Relaxed structures from a DFT study of gaseous Ru(CO)4(OH2); name: aquatetracarbonylruthenium

They can include metastable forms and fragments. An ion may have rearranged or come apart. Learned potentials proposed many of the starting structures.

The neutral form of Ru(CO)4(OH2) (4 C, 2 H, 5 O and 1 Ru atoms, singlet), relaxed in ωB97X-D3(BJ):
12
pbc="F F F"
Ru 0.145 -0.075 0.149
C 0.62 -1.724 -0.783
O 0.93 -2.696 -1.295
C -1.108 -0.258 1.636
O -1.805 -0.374 2.532
C 1.575 -0.286 1.301
O 2.458 -0.413 2.013
C 0.848 1.653 -0.4
O 1.29 2.664 -0.699
O -1.591 0.2 -1.258
H -2.084 0.996 -1.034
H -1.279 0.313 -2.162

The cation of Ru(CO)4(OH2) (4 C, 2 H, 5 O and 1 Ru atoms, charge +1, doublet), relaxed in ωB97X-D3(BJ):
12
pbc="F F F"
Ru 0.067 -0.314 -0.023
C 0.207 -0.453 1.955
O 0.295 -0.52 3.074
C 1.618 -1.394 -0.181
O 2.557 -2.014 -0.275
C 1.047 1.421 -0.154
O 1.687 2.344 -0.235
C -0.235 -0.488 -1.99
O -0.399 -0.573 -3.097
O -1.965 0.556 0.13
H -2.74 0.005 0.293
H -2.14 1.427 0.504

The anion of Ru(CO)4(OH2) (4 C, 2 H, 5 O and 1 Ru atoms, charge -1, doublet), relaxed in ωB97X-D3(BJ):
12
pbc="F F F"
Ru 0.34 -0.17 0.308
C 0.58 -1.693 -0.835
O 0.785 -2.631 -1.479
C -0.978 -0.306 1.696
O -1.715 -0.406 2.581
C 1.831 -0.473 1.378
O 2.756 -0.664 2.043
C 0.873 1.57 -0.306
O 1.26 2.61 -0.629
O -2.219 0.816 -1.837
H -2.13 0.979 -0.889
H -1.384 0.37 -2.031
